Relaxed surfaces of Mn2CoSi (I-4m2)

Miller indices refer to the conventional cell with roughly a = 3.7 Å, c = 6.6 Å. A slab's termination, or an adsorbate's site, needn't be the most stable one. Unless it was free, the lattice is the bulk crystal's, which may come from another functional.

A (112) slab (6 Co, 12 Mn and 6 Si atoms, net moment 5.9 μB), relaxed in r2SCAN:
24
Lattice="4.2637 0 0 0 5.2577 0 0 0 24.6286" pbc="T T F"
Mn 1.666 2.617 7.023
Mn 3.803 3.96 7.01
Si 3.803 1.246 7.094
Co 1.676 0.079 7.223
Mn 2.13 1.321 9.248
Co 4.248 2.627 9.168
Si 2.135 3.93 9.189
Mn 4.244 5.249 9.191
Mn 0.537 3.937 11.247
Si 0.518 1.317 11.265
Mn 2.672 2.635 11.305
Co 2.675 5.256 11.306
Mn 0.993 0.006 13.324
Co 0.99 2.628 13.322
Mn 3.128 1.308 13.382
Si 3.147 3.946 13.363
Si 1.53 1.301 15.44
Mn 3.685 2.62 15.437
Mn 1.535 3.95 15.381
Co 3.681 5.256 15.461
Co 1.989 2.708 17.405
Si 4.125 3.875 17.535
Mn 4.125 1.331 17.619
Mn 1.999 5.246 17.606

A (100) slab (6 Co, 12 Mn and 6 Si atoms, net moment 6.2 μB), relaxed in r2SCAN:
24
Lattice="3.7178 0 0 0 6.7137 0 0 0 23.5745" pbc="T T F"
Mn 1.859 1.759 6.969
Mn 0 6.545 6.976
Co 0 3.486 7.208
Si 1.859 4.912 7.188
Si 0 1.628 8.894
Co 1.859 0.073 8.967
Mn 0 5.076 9.046
Mn 1.859 3.29 9.061
Si 1.859 5.079 10.843
Mn 0 0.048 10.859
Mn 1.859 1.679 10.887
Co 0 3.351 10.871
Si 0 1.722 12.732
Mn 1.859 3.404 12.716
Mn 0 5.036 12.688
Co 1.859 6.707 12.704
Mn 1.859 1.719 14.528
Mn 0 6.646 14.514
Co 0 3.43 14.608
Si 1.859 4.985 14.68
Co 1.859 0.129 16.366
Si 0 1.555 16.387
Mn 1.859 3.188 16.598
Mn 0 5.116 16.606

A (101) slab (4 Co, 8 Mn and 4 Si atoms, net moment 2.4 μB), relaxed in r2SCAN with the first 6 atoms held:
16
Lattice="3.7178 0 0 -1.8589 3.8372 0 0 0 26.4765" pbc="T T F"
Co 0 1.136 11.206
Si 1.859 2.604 12.019
Mn 1.859 0.235 12.832
Mn 0 1.703 13.645
Co 1.859 3.172 14.458
Si 1.859 0.803 15.271
Mn 1.859 1.571 6.968
Co 0 2.894 8.027
Si 0 0.441 8.445
Mn 1.859 1.966 9.521
Mn 0 3.489 10.4
Mn 0 2.246 16.057
Mn 1.859 3.745 16.906
Co 1.859 1.392 17.815
Si 0 2.778 18.436
Mn 0 0.407 19.355

A (001) slab (4 Co, 8 Mn and 4 Si atoms, net moment 4 μB), relaxed in r2SCAN with the first 8 atoms held:
16
Lattice="3.7178 0 0 0 3.7178 0 0 0 26.0289" pbc="T T F"
Mn 0 0 10.497
Co 1.859 1.859 10.497
Si 1.859 0 12.175
Mn 0 1.859 12.175
Co 0 0 13.854
Mn 1.859 1.859 13.854
Mn 1.859 0 15.532
Si 0 1.859 15.532
Mn 1.859 1.859 6.83
Co 0 0 7.301
Mn 1.859 0 8.792
Si 0 1.859 8.825
Mn 0 0 17.181
Co 1.859 1.859 17.193
Si 1.859 0 18.684
Mn 0 1.859 18.965
